Relaxed crystal structures

RhIrPt (P-3m1), relaxed in r2SCAN:
{"group": "P-3m1", "cell": {"a": 2.724, "c": 13.46}, "sites": [["Pt", "2d", "1/3", "2/3", 0.0884], ["Rh", "2c", 0, 0, 0.2571], ["Ir", "2d", "2/3", "1/3", 0.4182]]}

ZrRhIr2Au2 (C2/m), relaxed in r2SCAN:
{"group": "C2/m", "cell": {"a": 9.77, "b": 5.645, "c": 14.017, "beta": 89.95}, "sites": [["Au", "4i", 0.3331, 0, 0.0895], ["Au", "4i", 0.8332, 0, 0.0888], ["Au", "8j", 0.5836, 0.2488, 0.0906], ["Zr", "4i", 0.0009, 0, 0.2655], ["Ir", "4i", 0.4972, 0, 0.2602], ["Rh", "8j", 0.2513, 0.2476, 0.2587], ["Zr", "4i", 0.6672, 0, 0.4145], ["Ir", "4i", 0.1681, 0, 0.4206], ["Ir", "8j", 0.9166, 0.2516, 0.4201]]}

ScRhIr2Au2 (C2/m), relaxed in r2SCAN:
{"group": "C2/m", "cell": {"a": 9.68, "b": 5.611, "c": 13.999, "beta": 89.81}, "sites": [["Au", "4i", 0.3325, 0, 0.093], ["Au", "4i", 0.8326, 0, 0.0892], ["Au", "8j", 0.5828, 0.2491, 0.0917], ["Sc", "4i", -0.0006, 0, 0.265], ["Ir", "4i", 0.4952, 0, 0.2633], ["Rh", "8j", 0.2496, 0.2481, 0.2613], ["Sc", "4i", 0.6679, 0, 0.4177], ["Ir", "4i", 0.1673, 0, 0.4212], ["Ir", "8j", 0.9172, 0.2506, 0.4208]]}

ZrRhIr2Au2 (C2/m), relaxed in LDA:
{"group": "C2/m", "cell": {"a": 9.639, "b": 5.573, "c": 13.783, "beta": 89.95}, "sites": [["Au", "4i", 0.3328, 0, 0.0895], ["Au", "4i", 0.8328, 0, 0.0876], ["Au", "8j", 0.5835, 0.2487, 0.0888], ["Zr", "4i", 0.0004, 0, 0.2628], ["Ir", "4i", 0.4971, 0, 0.2587], ["Rh", "8j", 0.2505, 0.2481, 0.2573], ["Zr", "4i", 0.6675, 0, 0.4147], ["Ir", "4i", 0.1677, 0, 0.4198], ["Ir", "8j", 0.9166, 0.2514, 0.4194]]}

PaRhIr2Au2 (C2/m), relaxed in LDA:
{"group": "C2/m", "cell": {"a": 9.809, "b": 5.673, "c": 14.055, "beta": 89.87}, "sites": [["Au", "4i", 0.3321, 0, 0.0918], ["Au", "4i", 0.8313, 0, 0.0836], ["Au", "8j", 0.584, 0.2463, 0.0841], ["Pa", "4i", 0.0006, 0, 0.2584], ["Ir", "4i", 0.4986, 0, 0.2552], ["Rh", "8j", 0.2502, 0.2497, 0.255], ["Pa", "4i", 0.6677, 0, 0.4118], ["Ir", "4i", 0.1684, 0, 0.4199], ["Ir", "8j", 0.9163, 0.2531, 0.4191]]}

Zr2Rh3Ir3Au4 (P-3m1), relaxed in r2SCAN:
{"group": "P-3m1", "cell": {"a": 5.638, "c": 14.019}, "sites": [["Zr", "2c", 0, 0, 0.2336], ["Zr", "2d", "1/3", "2/3", 0.0864], ["Rh", "6i", 0.4977, 0.5023, 0.7591], ["Ir", "6i", 0.1682, 0.8318, 0.9206], ["Au", "2d", "1/3", "2/3", 0.59], ["Au", "6i", 0.1672, 0.8328, 0.4096]]}

ZrRhIr2PdAu (C2/m), relaxed in r2SCAN:
{"group": "C2/m", "cell": {"a": 9.682, "b": 5.615, "c": 13.829, "beta": 89.28}, "sites": [["Au", "4i", 0.3346, 0, 0.086], ["Au", "4i", 0.8348, 0, 0.084], ["Pd", "8j", 0.5842, 0.2473, 0.0889], ["Zr", "4i", 0.0049, 0, 0.2576], ["Ir", "4i", 0.5011, 0, 0.2558], ["Rh", "8j", 0.254, 0.2464, 0.2553], ["Zr", "4i", 0.6681, 0, 0.4142], ["Ir", "4i", 0.1686, 0, 0.4189], ["Ir", "8j", 0.9183, 0.25, 0.4185]]}

VRhIr2Pt2 (C2/m), relaxed in r2SCAN:
{"group": "C2/m", "cell": {"a": 9.4, "b": 5.416, "c": 13.432, "beta": 90.04}, "sites": [["Pt", "4i", 0.3339, 0, 0.087], ["Pt", "4i", 0.8349, 0, 0.0909], ["Pt", "8j", 0.5834, 0.2514, 0.0917], ["V", "4i", 0.0008, 0, 0.2573], ["Ir", "4i", 0.5032, 0, 0.26], ["Rh", "8j", 0.25, 0.2524, 0.2601], ["V", "4i", 0.6655, 0, 0.4129], ["Ir", "4i", 0.1664, 0, 0.4179], ["Ir", "8j", 0.9177, 0.2484, 0.4178]]}

NiRhIr2Pt2 (P2/m), relaxed in LDA:
{"group": "P2/m", "cell": {"a": 4.624, "b": 2.685, "c": 13.073, "beta": 90.48}, "sites": [["Pt", "2m", 0.332, 0, 0.0888], ["Pt", "2n", 0.8361, 0.5, 0.092], ["Ni", "2m", -0.0034, 0, 0.2572], ["Rh", "2n", 0.4979, 0.5, 0.2557], ["Ir", "2m", 0.6663, 0, 0.4175], ["Ir", "2n", 0.1626, 0.5, 0.4143]]}

RuRhIr2Pt2 (P2/m), relaxed in r2SCAN:
{"group": "P2/m", "cell": {"a": 4.715, "b": 2.719, "c": 13.45, "beta": 89.94}, "sites": [["Pt", "2m", 0.3327, 0, 0.0887], ["Pt", "2n", 0.834, 0.5, 0.0892], ["Ru", "2m", -0.001, 0, 0.2566], ["Rh", "2n", 0.4997, 0.5, 0.257], ["Ir", "2m", 0.6681, 0, 0.4158], ["Ir", "2n", 0.1652, 0.5, 0.4166]]}

RhIrPt (P4/nmm), relaxed in r2SCAN:
{"group": "P4/nmm", "origin": 2, "cell": {"a": 2.721, "c": 11.663}, "sites": [["Pt", "2c", 0.25, 0.25, 0.0887], ["Rh", "2c", 0.25, 0.25, 0.7423], ["Ir", "2c", 0.25, 0.25, 0.4184]]}

RhIrPt (Pmmn), relaxed in r2SCAN:
{"group": "Pmmn", "origin": 2, "cell": {"a": 2.726, "b": 3.855, "c": 8.217}, "sites": [["Pt", "2a", 0.25, 0.25, 0.0874], ["Rh", "2a", 0.25, 0.25, 0.7429], ["Ir", "2a", 0.25, 0.25, 0.4203]]}
